Relaxed structures: NaGeBiTe3

In NaGeBiTe3, a fraction x of the Bi atoms was replaced by Sb. Every composition used one cell of 12 atoms with 2 of these sites, and the atoms and the lattice relaxed.

NaGeBiTe3 (Cm), relaxed in PBEsol (GPAW):
{"group": "Cm", "cell": {"a": 7.478, "b": 4.308, "c": 11.135, "beta": 90.03}, "sites": [["Bi", "2a", 0.1662, 0.5, 0.6509], ["Ge", "2a", 0.3341, 0, 0.3172], ["Na", "2a", 0.0001, 0, 0.0018], ["Te", "2a", 0.1668, 0.5, 0.1866], ["Te", "2a", 0.3332, 0, 0.8186], ["Te", "2a", 0.4996, 0.5, 0.4827]]}

Na2Ge2BiSbTe6 (Cm), relaxed in r2SCAN (VASP):
{"group": "Cm", "cell": {"a": 23.667, "b": 4.343, "c": 7.537, "beta": 108.51}, "sites": [["Bi", "2a", 0.1725, 0, 0.8388], ["Ge", "2a", 0.3425, 0.5, 0.1796], ["Ge", "2a", 0.3426, 0, 0.6762], ["Na", "2a", 0.0017, 0.5, 0.5], ["Na", "2a", 0.4996, 0.5, 0.001], ["Sb", "2a", 0.1748, 0.5, 0.3418], ["Te", "2a", 0.0903, 0.5, 0.9291], ["Te", "2a", 0.0923, 0, 0.419], ["Te", "2a", 0.2548, 0, 0.2586], ["Te", "2a", 0.2554, 0.5, 0.7491], ["Te", "2a", 0.4072, 0, 0.0758], ["Te", "2a", 0.4083, 0.5, 0.5733]]}

NaGeSbTe3 (Cm), relaxed in PBEsol (GPAW):
{"group": "Cm", "cell": {"a": 7.389, "b": 4.256, "c": 11.093, "beta": 90.06}, "sites": [["Ge", "2a", 0.3345, 0, 0.3207], ["Na", "2a", 0.0001, 0, 0.9998], ["Sb", "2a", 0.1661, 0.5, 0.6499], ["Te", "2a", 0.1671, 0.5, 0.1871], ["Te", "2a", 0.333, 0, 0.8123], ["Te", "2a", 0.4992, 0.5, 0.488]]}
